Relaxed structures from a DFT study of an O vacancy near the interface of Hf0.5Zr0.5O2/SiO2 on Si(001)

They can include metastable forms and reference structures, such as a clean host or a free molecule. Learned potentials proposed many of the starting structures, and made any amorphous part.

A periodic cell (H4Hf17O129Si122Zr16), relaxed in HSE06:
288
Lattice="10.8885 0 0 0 10.8885 0 1.0861 -0.355 38.0228" pbc="T T T"
O 2.868 2.734 0.163
O 8.338 8.134 0.223
Si 4.043 3.861 0.292
Si 2.041 7.089 0.306
Si 9.487 9.281 0.265
Si 1.609 1.738 0.438
Si 4.138 9.432 0.446
Si 7.226 6.99 0.513
Si 7.522 1.809 0.587
Si 9.19 3.585 0.626
Si 0.276 8.157 1.522
Si 2.846 0.075 1.643
Si 8.504 0.03 1.719
Si 5.686 2.797 1.665
Si 3.033 5.494 1.686
Si 8.328 5.4 1.812
Si 5.653 8.21 1.755
Si 0.116 2.777 1.865
Si 4.289 1.401 2.995
Si 9.814 6.814 2.991
Si 1.543 9.539 3.001
Si 1.58 4.186 3.059
Si 4.35 6.813 3.12
Si 7.055 9.589 3.054
Si 9.798 1.306 3.2
Si 6.94 4.119 3.166
Si 5.647 0.042 4.389
Si 8.363 2.719 4.442
Si 2.941 2.766 4.377
Si 0.232 5.506 4.438
Si 2.927 8.2 4.384
Si 8.427 8.18 4.367
Si 0.271 -0.042 4.495
Si 5.653 5.482 4.533
Si 1.62 1.39 5.784
Si 6.996 1.378 5.787
Si 4.263 4.099 5.807
Si 9.748 4.107 5.771
Si 1.583 6.86 5.784
Si 7.072 6.851 5.799
Si 9.749 9.511 5.799
Si 4.299 9.555 5.762
Si 8.375 0.01 7.115
Si 0.226 2.742 7.129
Si 5.648 2.744 7.14
Si 2.922 5.488 7.138
Si 5.676 8.204 7.135
Si 2.964 0.033 7.155
Si 8.405 5.463 7.159
Si 0.219 8.172 7.165
Si 4.325 1.392 8.524
Si 9.729 1.376 8.476
Si 1.572 4.128 8.491
Si 7.011 4.097 8.497
Si 4.307 6.825 8.492
Si 9.755 6.82 8.536
Si 1.583 9.544 8.497
Si 7.039 9.56 8.504
Si 11.067 -0.008 9.827
Si 2.963 2.797 9.836
Si 5.703 0.037 9.868
Si 8.358 2.72 9.851
Si 5.658 5.459 9.859
Si 11.108 5.454 9.884
Si 2.962 8.195 9.856
Si 8.377 8.189 9.877
Si 1.57 1.393 11.073
Si 9.693 4.097 11.197
Si 1.595 6.834 11.216
Si 6.997 6.828 11.221
Si 4.364 9.548 11.2
Si 7.036 1.371 11.287
Si 4.326 4.119 11.271
Si 9.716 9.55 11.264
Si 2.975 0.099 12.401
Si 11.067 2.666 12.433
Si 2.975 5.529 12.604
Si 8.346 5.474 12.574
Si 5.689 8.191 12.633
Si 11.117 8.184 12.576
Si 8.338 -0.029 12.694
Si 5.684 2.742 12.656
Si 1.538 4.054 13.707
Si 1.677 9.618 13.742
Si 4.286 1.325 13.93
Si 9.789 1.335 13.929
Si 9.737 6.829 13.931
Si 7.019 4.134 14.027
Si 4.264 6.93 14.052
Si 7.011 9.489 14.153
Si 2.628 2.53 15.066
Si 10.938 5.19 15.064
Si 0.566 0.195 15.158
Si 8.728 2.978 15.191
Si 3.288 8.788 15.217
Si 5.103 10.41 15.229
Si 5.861 5.777 15.32
Si 8.249 7.858 15.468
O 1.571 1.403 15.594
O 9.844 4.094 15.665
O 7.067 6.779 15.766
H 0.831 5.811 16.155
O 3.043 3.336 16.414
O 8.175 2.212 16.527
H 5.378 -0.052 16.631
O 11.216 10.266 16.563
O 5.134 5.413 16.733
O 2.504 8.676 16.687
O 8.915 8.111 16.958
Si 1.298 9.383 17.534
O 6.473 3.556 17.923
Si 7.863 2.735 18.024
Si 2.581 3.401 17.961
O 10.043 5.945 18.008
O 1.066 4.011 18.09
Si 5.314 4.658 18.139
Si 9.797 7.535 18.203
O 11.235 8.272 18.222
O 9.221 3.508 18.503
O 2.646 1.925 18.588
O 3.823 4.221 18.634
Si 10.5 4.523 18.653
O 1.975 10.28 18.699
O 7.476 1.526 18.997
O 5.931 5.578 19.321
Si 2.055 0.776 19.537
O 9.031 7.776 19.642
O 11.437 1.258 19.92
O 6.642 10.111 20.008
O 10.712 4.755 20.23
Si 7.519 0.573 20.288
O 9.108 0.262 20.494
Si 6.366 5.218 20.84
O 2.924 0.616 20.885
Si 10.378 1.034 21.092
O 7.813 4.578 21.126
Si 9.201 8.013 21.242
Hf 5.991 8.823 21.332
O 5.274 4.185 21.484
O 6.349 6.691 21.534
O 10.374 8.966 21.629
O 7.056 1.24 21.675
O 3.253 5.784 21.725
Zr 9.718 4.486 21.845
O 10.027 2.423 21.923
O 4.147 8.259 21.951
O 7.854 8.59 22.048
O 9.324 6.61 22.1
O 2.848 3.173 22.213
Si 3.886 4.391 22.248
O 1.555 7.713 22.209
O 11.03 0.296 22.382
Si 3.02 7.208 22.434
O 5.425 10.274 22.626
Hf 3.126 1.066 22.796
O 11.277 4.804 23.195
Zr 0.692 9.247 23.171
O 2.588 9.995 23.32
Zr 7.578 6.652 23.37
Hf 6.575 0.875 23.57
O 4.872 1.935 23.616
O 1.584 1.84 23.767
O 3.837 4.613 23.904
O 6.462 5.035 23.88
Hf 10.43 1.567 23.987
O 8.403 1.996 24.047
O 8.849 4.892 23.98
O 3.341 7.222 24.104
O 5.874 7.624 24.111
Hf 1.842 3.845 24.23
Zr 4.438 9.218 24.18
O 11.466 7.847 24.729
Zr 10.42 6.04 24.788
O 8.716 7.458 24.84
O 10.627 10.655 24.803
O 6.238 10.177 24.943
Hf 5.033 5.939 25.05
O 3.708 0.332 25.147
Zr 7.503 3.634 25.08
O 10.995 3.077 25.316
O 1.378 5.493 25.507
O 6.565 1.701 25.573
Zr 4.528 2.204 25.779
O 2.698 3.021 25.954
O 5.578 4.034 25.989
Hf 2.147 7.326 26.077
O 3.698 8.778 26.091
O 6.694 6.28 26.389
O 3.754 6.049 26.578
O 8.622 9.757 26.593
O 9.778 6.002 26.664
Zr 6.832 -0.24 26.812
Hf 8.298 7.583 26.847
O 1.462 0.784 26.939
O 1.268 9.128 26.948
Hf 10.533 10.448 26.851
O 7.976 3.755 26.981
Zr 3.023 10.474 26.987
O 9.934 1.472 27.135
Hf 0.919 2.721 27.217
O 4.706 0.9 27.414
O 6.514 8.818 27.634
Zr 6.488 4.93 27.958
O 1.893 6.88 28.118
O 9.956 7.917 28.11
O 7.263 1.144 28.245
O 10.381 3.922 28.272
O 2.234 3.766 28.396
Hf 8.865 2.51 28.47
O 4.901 3.665 28.521
Zr 3.345 5.474 28.575
O 8.014 6.175 28.612
Hf 9.946 5.863 28.826
O 5.194 6.413 28.925
O 10.608 10.327 28.943
O 2.774 9.698 28.973
Zr 11.701 8.509 29.062
Zr 5.593 1.888 29.271
O 0.909 1.861 29.455
O 7.281 3.463 29.488
Hf 5.763 8.344 29.46
O 5.387 10.458 29.73
O 3.723 1.495 29.971
O 11.062 6.925 30.195
Hf 2.35 2.962 30.283
O 9.243 1.869 30.35
O 2.904 5.077 30.456
O 7.366 8.225 30.455
Hf 3.595 10.365 30.617
Zr 10.876 0.482 30.669
O 9.526 4.654 30.827
O 4.414 8.467 31.01
O 0.893 9.345 30.976
O 5.827 2.502 31.333
Zr 7.899 3.248 31.496
O 1.974 0.805 31.702
O 1.031 3.668 31.729
Si 10.56 4.49 32.044
Si 7.715 8.426 32.016
O 3.482 3.35 32.162
O 7.068 4.944 32.19
Hf 11.151 7.859 32.235
O 9.172 7.861 32.265
O 9.881 0.127 32.381
O 2.399 7.186 32.352
O 7.476 9.97 32.396
Si 4.816 2.579 32.609
Zr 2.471 5.136 32.587
O 7.8 1.715 32.722
O 11.215 5.805 32.697
O 3.22 9.803 32.846
O 6.529 7.61 32.852
Si 8.409 0.26 33.024
O 4.263 1.089 32.974
Hf 4.052 7.911 32.997
Si 2.754 0.446 33.104
O 4.769 5.984 33.133
O 9.771 3.595 33.173
Si 6.421 5.97 33.221
O 5.424 3.296 33.937
O 11.184 8.744 34.002
O 1.935 0.773 34.417
O 2.451 5.233 34.498
O 8.256 0.078 34.643
O 7.245 5.865 34.614
Si 10.001 3.437 34.831
O 11.521 2.872 35.171
O 8.804 2.51 35.347
O 9.32 7.463 35.348
O 3.494 2.526 35.428
O 9.665 4.906 35.396
Si 2.593 6.628 35.406
Si 1.966 1.946 35.548
Si 5.116 2.792 35.472
Si 10.808 8.157 35.453
O 6.21 1.575 35.616
Si 8.538 6.072 35.588
Si 7.821 1.253 35.661
O 1.03 7.048 35.79
O 5.45 3.8 36.707
O 10.828 9.244 36.693
O 2.972 5.993 36.902
O 1.884 1.264 37.013
O 7.902 6.017 37.078
O 8.168 0.809 37.162
H 10.756 3.645 37.316
H 5.885 9.668 37.273
O 4.136 7.969 37.964

A periodic cell (H8Hf34O259Si244Zr32, charge +2), relaxed in HSE06:
577
Lattice="10.8885 10.8885 0 -10.8885 10.8885 0 1.0861 -0.355 38.0228" pbc="T T T"
O 2.85 13.561 0.147
O -2.585 8.06 0.197
O -8.053 13.588 0.16
O -2.587 18.985 0.208
Si -1.474 9.238 0.317
Si 3.955 9.194 0.348
Si -6.873 14.702 0.328
Si 4.011 14.701 0.304
Si -1.436 20.132 0.281
Si 1.587 1.689 0.445
Si -6.794 9.363 0.446
Si 1.582 12.572 0.412
Si 1.996 17.915 0.388
Si -3.711 6.933 0.529
Si -3.685 17.826 0.502
Si 1.875 6.926 0.561
Si -3.396 12.661 0.597
Si 7.485 12.655 0.588
Si -1.721 14.427 0.628
Si -1.731 3.543 0.652
Si 0.168 8.124 1.645
Si 2.789 10.844 1.572
Si -8.071 10.909 1.646
Si 0.23 19.006 1.558
Si 5.573 8.128 1.705
Si 8.453 10.87 1.723
Si -5.232 13.635 1.688
Si 5.646 13.624 1.671
Si 3.004 16.313 1.728
Si -2.612 5.347 1.836
Si 3.028 5.387 1.817
Si -5.276 8.161 1.77
Si -2.445 10.877 1.752
Si -2.582 16.243 1.811
Si 0.084 2.719 1.874
Si 0.094 13.609 1.855
Si 4.241 12.188 2.949
Si -9.379 9.502 3.014
Si 1.508 9.505 3.034
Si 6.977 9.528 3.018
Si -6.637 12.236 3.005
Si -1.113 17.652 3.006
Si 1.527 4.096 3.122
Si -1.158 6.746 3.062
Si -6.57 6.763 3.14
Si -3.884 9.534 3.079
Si 1.54 15.009 3.074
Si -1.134 1.253 3.206
Si -3.999 4.061 3.181
Si 4.339 6.769 3.167
Si -1.117 12.152 3.204
Si -3.973 14.971 3.171
Si -2.522 8.135 4.415
Si -7.996 8.158 4.398
Si 2.895 8.157 4.411
Si -5.28 10.886 4.41
Si 5.602 10.872 4.38
Si -7.978 13.582 4.417
Si -2.553 13.568 4.448
Si 2.908 13.572 4.36
Si 0.197 16.344 4.449
Si -2.521 19.021 4.356
Si -2.562 2.673 4.452
Si 0.188 5.448 4.478
Si -10.654 10.803 4.507
Si 0.233 10.811 4.52
Si -5.272 5.432 4.552
Si -5.249 16.32 4.564
Si -1.184 4.053 5.798
Si 4.236 4.051 5.823
Si -3.865 6.799 5.832
Si 1.549 6.813 5.801
Si -6.626 9.511 5.777
Si -1.172 9.468 5.817
Si 4.268 9.515 5.777
Si -9.307 12.219 5.812
Si -3.921 12.226 5.792
Si 1.59 12.233 5.799
Si 6.955 12.212 5.78
Si 4.225 14.921 5.798
Si -1.171 14.953 5.783
Si -3.841 17.698 5.818
Si 1.549 17.701 5.788
Si -1.186 20.351 5.79
Si 0.195 2.697 7.15
Si 5.648 8.165 7.149
Si -2.542 10.863 7.129
Si 8.341 10.855 7.116
Si 0.199 13.593 7.142
Si 5.617 13.584 7.142
Si 2.891 16.323 7.136
Si -2.518 5.419 7.184
Si 2.896 5.445 7.152
Si 0.19 8.132 7.182
Si -5.252 8.164 7.157
Si -7.956 10.873 7.179
Si 2.936 10.881 7.172
Si -5.263 13.59 7.155
Si -2.507 16.312 7.176
Si 0.181 19.018 7.164
Si 1.544 4.089 8.502
Si -1.162 6.782 8.55
Si 4.281 6.787 8.501
Si -3.879 9.523 8.512
Si 1.556 9.506 8.509
Si 7.011 9.522 8.512
Si -6.59 12.241 8.535
Si -1.186 12.229 8.484
Si 4.298 12.243 8.534
Si 9.694 12.22 8.482
Si -3.902 14.948 8.507
Si 6.976 14.939 8.505
Si 1.544 14.979 8.5
Si -1.158 17.671 8.548
Si 4.271 17.665 8.497
Si 1.546 20.386 8.504
Si 2.941 2.762 9.846
Si 0.156 10.85 9.836
Si 11.04 10.843 9.834
Si 2.94 13.652 9.846
Si 0.198 5.422 9.896
Si 5.637 5.426 9.869
Si -7.956 8.153 9.863
Si -2.536 8.159 9.887
Si 2.941 8.162 9.867
Si 8.354 8.156 9.887
Si -5.207 10.891 9.881
Si 5.682 10.892 9.879
Si -2.551 13.577 9.864
Si 8.332 13.572 9.86
Si 0.199 16.31 9.897
Si 5.631 16.31 9.867
Si 1.547 1.356 11.074
Si 1.549 12.248 11.081
Si -1.217 4.064 11.198
Si -3.917 6.797 11.22
Si 1.575 6.805 11.224
Si 6.975 6.798 11.227
Si -6.549 9.509 11.2
Si 4.343 9.516 11.207
Si -1.215 14.955 11.205
Si 1.572 17.69 11.23
Si 4.305 4.087 11.277
Si -1.194 9.523 11.27
Si 9.693 9.519 11.273
Si -3.872 12.23 11.295
Si 7.015 12.228 11.296
Si 4.302 14.975 11.279
Si 0.164 2.636 12.432
Si -7.933 10.954 12.403
Si 2.958 10.958 12.409
Si 0.165 13.526 12.44
Si -2.56 5.451 12.571
Si 2.959 5.505 12.609
Si -5.218 8.163 12.637
Si 0.213 8.163 12.582
Si 5.674 8.167 12.64
Si -2.561 16.338 12.58
Si 2.958 16.391 12.615
Si 0.21 19.049 12.586
Si -2.565 10.837 12.704
Si 8.323 10.836 12.705
Si -5.219 13.605 12.663
Si 5.668 13.604 12.663
Si 1.522 4.03 13.699
Si 1.523 14.918 13.71
Si -9.231 9.593 13.752
Si 1.658 9.594 13.754
Si -1.168 6.807 13.925
Si -6.619 12.187 13.924
Si -1.11 12.199 13.936
Si 4.271 12.19 13.932
Si 9.78 12.2 13.931
Si -1.168 17.694 13.933
Si -3.886 15.001 14.032
Si 7.004 15.004 14.021
Si 4.244 6.912 14.055
Si 4.245 17.797 14.059
Si -3.893 9.466 14.15
Si 6.997 9.467 14.156
Si 2.618 2.513 15.06
Si 0.041 5.174 15.055
Si 2.619 13.401 15.071
Si 0.038 16.059 15.064
Si 0.56 0.183 15.168
Si -2.166 2.97 15.177
Si -7.612 8.77 15.221
Si 3.275 8.77 15.223
Si -5.796 10.393 15.229
Si 5.092 10.393 15.233
Si 0.559 11.071 15.172
Si -2.169 13.851 15.191
Si -5.033 5.76 15.32
Si 5.851 5.765 15.319
Si -2.65 7.838 15.466
Si 8.238 7.839 15.472
O 1.559 1.396 15.605
O 1.559 12.282 15.61
O -1.051 4.082 15.663
O -1.054 14.966 15.673
O -3.824 6.756 15.774
O 7.062 6.757 15.777
H 0.829 5.8 16.139
H 0.824 16.685 16.149
O 3.053 3.334 16.395
O 3.053 14.215 16.41
O -2.718 13.092 16.531
O 8.165 13.106 16.515
O 0.325 10.257 16.579
H -5.516 10.822 16.629
H 5.371 10.82 16.634
O 0.325 21.146 16.576
O 5.118 5.413 16.733
O 2.503 8.662 16.7
O 5.135 16.281 16.734
O 2.504 19.551 16.697
O -1.974 8.104 16.951
O -1.979 18.992 16.96
Si 1.3 9.373 17.544
Si 1.3 20.261 17.54
Si 2.593 3.395 17.941
O -4.398 14.47 17.927
O -0.842 5.94 17.995
Si -3.019 13.633 18.021
Si 7.877 13.626 18.013
Si 2.594 14.285 17.955
O 6.484 14.443 17.957
O -0.847 16.828 18.003
O 1.078 4.004 18.075
Si 5.313 4.663 18.136
O 1.077 14.893 18.084
Si 5.32 15.544 18.145
Si -1.091 7.528 18.192
O 0.346 8.264 18.232
Si -1.09 18.418 18.198
O 0.348 19.151 18.229
O -1.652 3.502 18.5
O -1.654 14.389 18.508
O 3.829 4.21 18.634
Si -0.375 4.52 18.632
O -8.225 12.801 18.553
O 2.662 12.806 18.579
O 3.831 15.104 18.642
Si -0.377 15.408 18.637
O -8.914 10.27 18.71
O 1.978 10.271 18.712
O -3.418 12.432 19
O 7.514 12.395 18.967
O -4.952 5.592 19.32
O 5.919 5.593 19.321
Si -8.821 11.669 19.515
Si 2.065 11.665 19.529
O -1.857 7.767 19.636
O -1.845 18.666 19.646
O 0.567 1.286 19.9
O 0.562 12.161 19.912
O -4.232 10.126 20.006
O 6.681 10.112 19.993
O -0.154 4.764 20.211
O -0.159 15.652 20.216
Si -3.357 11.478 20.282
Si 7.553 11.468 20.266
O -1.77 11.165 20.484
O 9.137 11.165 20.509
Si -4.5 5.236 20.831
Si -4.519 16.118 20.83
O -7.95 11.528 20.867
O 2.93 11.517 20.884
Si -0.479 1.061 21.08
O -3.049 4.607 21.128
Si -0.5 11.938 21.077
O -3.065 15.497 21.126
Si -1.662 8.028 21.225
Si -1.669 18.917 21.239
Hf -4.872 8.835 21.321
Hf 6.012 8.832 21.304
O -4.518 6.708 21.532
O 6.35 6.701 21.534
O -5.594 15.078 21.49
O 5.303 15.091 21.486
O -0.485 8.983 21.594
O 7.073 12.157 21.638
O -0.512 19.883 21.642
O 3.284 5.802 21.734
O -3.81 12.149 21.674
O 3.278 16.697 21.726
Zr -1.14 4.515 21.825
Zr -1.157 15.391 21.82
O -0.83 2.448 21.919
O -6.718 8.287 21.948
O -0.85 13.327 21.913
O 4.172 8.28 21.983
O -3.006 8.602 22.042
O 7.862 8.593 22.04
O -1.527 6.634 22.103
O -1.537 17.515 22.102
O 2.855 3.201 22.211
O 1.577 7.726 22.204
O 2.866 14.092 22.211
Si 3.913 15.303 22.241
O 1.577 18.631 22.201
Si 3.908 4.404 22.251
O 0.2 0.334 22.366
Si 3.039 7.221 22.44
O 0.148 11.202 22.373
Si 3.042 18.124 22.424
O -5.419 10.284 22.626
O 5.448 10.296 22.59
Hf -7.757 11.985 22.769
Hf 3.141 11.977 22.785
Zr 0.709 9.267 23.145
O 0.413 4.832 23.197
O 0.404 15.719 23.174
Zr 0.719 20.169 23.157
O -8.268 10.026 23.317
O 2.601 10.014 23.312
Zr -3.298 17.545 23.347
Zr -3.282 6.68 23.355
Hf 6.594 11.798 23.521
Hf -4.294 11.788 23.56
O -6.007 12.837 23.598
O 4.902 12.865 23.585
O 1.617 1.875 23.789
O 1.597 12.757 23.753
O 3.865 4.618 23.914
O -4.402 5.064 23.878
O 3.866 15.522 23.901
O -4.416 15.932 23.891
Hf -0.427 1.607 23.968
O -2.014 4.922 23.984
Hf -0.444 12.485 23.962
O -2.467 12.915 24.048
O 8.428 12.914 24.029
O -2.024 15.803 23.976
O 3.356 7.23 24.112
O 5.894 7.635 24.115
O -4.989 7.651 24.102
Zr 4.468 9.23 24.14
O 3.363 18.137 24.098
Hf 1.86 3.88 24.234
Zr -6.424 9.245 24.169
Hf 1.86 14.764 24.2
O 0.597 7.877 24.716
O 0.597 18.774 24.719
Zr -0.445 6.072 24.782
O -2.151 7.487 24.837
O -0.251 10.689 24.797
O 10.659 10.697 24.788
Zr -0.442 16.96 24.75
O -2.149 18.375 24.806
O 6.26 10.213 24.898
O -4.635 10.211 24.954
Hf 5.055 16.862 25.034
Hf 5.054 5.96 25.056
O 3.724 11.275 25.096
Zr -3.36 14.549 25.081
Zr 7.536 14.555 25.059
O -7.163 11.255 25.158
O 0.129 3.114 25.32
O 0.122 14.005 25.296
O 1.399 5.531 25.514
O 6.592 12.618 25.55
O 1.399 16.416 25.483
O -4.313 12.631 25.563
Zr 4.551 13.152 25.733
Zr -6.348 13.125 25.751
O 2.716 13.945 25.935
O 2.716 3.075 25.986
O -5.288 14.955 26.025
O 5.61 14.958 25.988
Hf 2.16 7.373 26.062
O -7.167 8.811 26.085
O 3.712 8.824 26.062
Hf 2.165 18.255 26.054
O -4.173 6.33 26.387
O 6.723 6.314 26.385
O 3.774 6.091 26.597
O -2.242 9.793 26.594
O 8.662 9.808 26.556
O -1.087 16.929 26.639
O 3.773 16.971 26.565
O -1.077 6.055 26.672
Zr 6.892 10.732 26.731
Hf -2.565 7.622 26.837
Hf 8.34 7.618 26.796
Hf -0.337 10.498 26.832
Hf 10.572 10.495 26.829
Zr -4.037 10.683 26.814
O 1.49 0.833 26.949
O 1.273 9.17 26.924
Zr 3.039 10.542 26.91
O 1.467 11.726 26.917
O 1.297 20.063 26.934
O -2.885 3.795 26.965
Zr -7.837 10.514 26.978
O -2.885 14.678 26.989
O -0.924 1.517 27.126
O -0.933 12.409 27.134
Hf 0.954 2.773 27.217
Hf 0.935 13.665 27.181
O -6.167 11.859 27.417
O 4.716 11.851 27.378
O 6.543 8.876 27.534
O -4.339 8.856 27.642
Zr -4.374 4.981 27.94
Zr -4.369 15.852 27.953
O 1.918 6.938 28.124
O -0.909 7.955 28.134
O 1.905 17.81 28.099
O -0.904 18.852 28.081
O -3.603 12.08 28.24
O 7.279 12.081 28.224
O -0.486 3.969 28.275
O -0.481 14.852 28.272
Hf -1.998 2.556 28.443
O 2.242 3.856 28.448
O 2.253 14.708 28.374
Hf -1.998 13.441 28.468
O 4.922 14.615 28.522
Zr 3.367 16.423 28.548
Zr 3.383 5.545 28.569
O -2.844 6.206 28.612
O -5.978 14.64 28.584
O -2.848 17.113 28.601
Hf -0.914 5.91 28.827
Hf -0.915 16.802 28.797
O -5.672 6.458 28.913
O 5.233 6.478 28.905
O 2.757 9.792 28.904
O 10.633 10.374 28.929
Zr 0.833 8.557 29.048
O -8.1 9.736 28.968
O -0.258 10.369 28.952
Zr 0.835 19.444 29.047
Zr 5.624 12.849 29.233
Hf 5.836 8.414 29.319
Zr -5.271 12.821 29.268
O 0.941 1.915 29.459
Hf -5.088 8.374 29.47
O 0.941 12.786 29.478
O -3.583 14.382 29.497
O 7.309 14.395 29.471
O -5.467 10.507 29.71
O 5.394 10.483 29.704
O 3.744 12.445 29.931
O -7.137 12.433 29.985
O 0.202 6.981 30.23
O 0.186 17.862 30.183
Hf 2.377 2.993 30.289
O 9.27 12.806 30.333
Hf 2.372 13.925 30.259
O 7.406 8.327 30.379
O -1.619 12.783 30.356
O 2.898 16.034 30.437
O 2.921 5.24 30.523
O -3.49 8.218 30.481
Hf 3.571 10.471 30.508
Hf -7.255 10.394 30.599
Zr 0.003 11.414 30.659
Zr 10.892 11.404 30.653
O 4.337 8.435 30.782
O -1.348 15.573 30.838
O -1.306 4.699 30.856
O -6.435 8.521 30.993
O 0.968 9.378 30.984
O 0.901 20.281 30.969
O 5.859 13.436 31.313
O -5.027 13.405 31.353
Zr -2.955 14.156 31.497
Zr 7.934 14.166 31.467
O 1.969 0.893 31.687
O 2.051 11.692 31.699
O 1.07 14.6 31.726
O 1.107 3.741 31.758
Si 7.751 8.466 31.943
Si -3.161 8.437 32.04
Si -0.296 15.411 32.041
Si -0.271 4.532 32.067
O 3.52 14.296 32.124
O 3.55 3.461 32.159
O -3.788 4.97 32.166
Hf 0.284 7.902 32.225
O -3.874 15.835 32.19
O -1.709 18.764 32.243
Hf 0.295 18.781 32.221
O -1.682 7.913 32.306
O 9.87 11.015 32.349
O 2.411 18.141 32.346
O -3.408 9.985 32.405
O 7.458 9.983 32.392
O -0.983 10.997 32.381
Zr 2.55 5.244 32.529
O 2.473 7.284 32.514
Zr 2.529 16.106 32.548
Hf 4.255 8.038 32.646
Si -6.039 13.523 32.622
Si 4.855 13.541 32.594
O 0.407 5.85 32.721
O 6.499 7.616 32.702
O -3.047 12.619 32.719
O 7.823 12.636 32.703
O 0.357 16.729 32.69
O 3.399 9.843 32.825
O -7.656 9.88 32.78
O -4.338 7.617 32.884
Hf -6.812 7.991 33.046
Si -2.458 11.157 33.021
Si 8.406 11.17 33.003
O -6.642 12.062 33.003
O 4.326 12.055 32.995
O 4.751 16.882 33.016
Si -8.14 11.395 33.078
Si 2.85 11.37 33.09
O -1.056 3.62 33.188
Si -4.497 5.965 33.187
Si 6.404 5.988 33.215
O 4.738 6.076 33.221
O -1.095 14.499 33.157
O 5.432 14.258 33.939
O -5.461 14.235 33.972
O 0.3 19.636 34.01
O 0.346 8.629 34.099
O 1.904 0.805 34.388
O 1.988 11.635 34.392
O 2.463 16.138 34.496
O 2.391 5.192 34.624
O -3.716 5.81 34.611
O 7.237 5.951 34.591
O -2.615 10.976 34.64
O 8.252 10.984 34.62
Si -0.892 3.445 34.841
Si -0.879 14.328 34.816
O 3.455 18.538 34.904
O 0.64 13.745 35.14
O 0.651 2.933 35.224
O -1.712 7.471 35.339
O -2.081 13.409 35.34
O 8.806 13.404 35.345
O -1.588 18.371 35.344
O 3.481 2.541 35.44
O -1.236 4.93 35.393
O 3.488 13.432 35.407
O -1.226 15.807 35.359
Si -0.246 8.156 35.499
Si 1.973 12.821 35.522
Si -5.776 13.688 35.493
Si 5.11 13.706 35.461
Si 2.479 17.383 35.532
Si -0.103 19.061 35.455
Si 1.965 1.93 35.558
Si -2.444 6.04 35.591
Si 7.808 12.148 35.648
O -4.673 12.481 35.615
O 6.204 12.486 35.578
Si -2.349 16.971 35.576
Si -3.061 12.149 35.659
O 0.977 17.916 35.801
Si 1.855 5.84 35.912
O 0.755 6.922 35.989
O -0.117 9.213 36.732
O -5.48 14.692 36.743
O 5.424 14.68 36.725
O -0.072 20.118 36.711
O 1.875 1.225 37.004
O 1.875 12.12 36.974
O 2.882 16.793 36.986
O -3.039 5.959 37.088
H 5.641 9.372 37.116
O 8.138 11.687 37.144
O -2.996 16.868 37.053
O -2.726 11.686 37.154
H -0.179 3.628 37.341
O 2.51 5.551 37.301
H -5.059 9.581 37.259
H -0.177 14.476 37.305
O 3.947 7.678 37.865
O -6.793 7.881 37.992
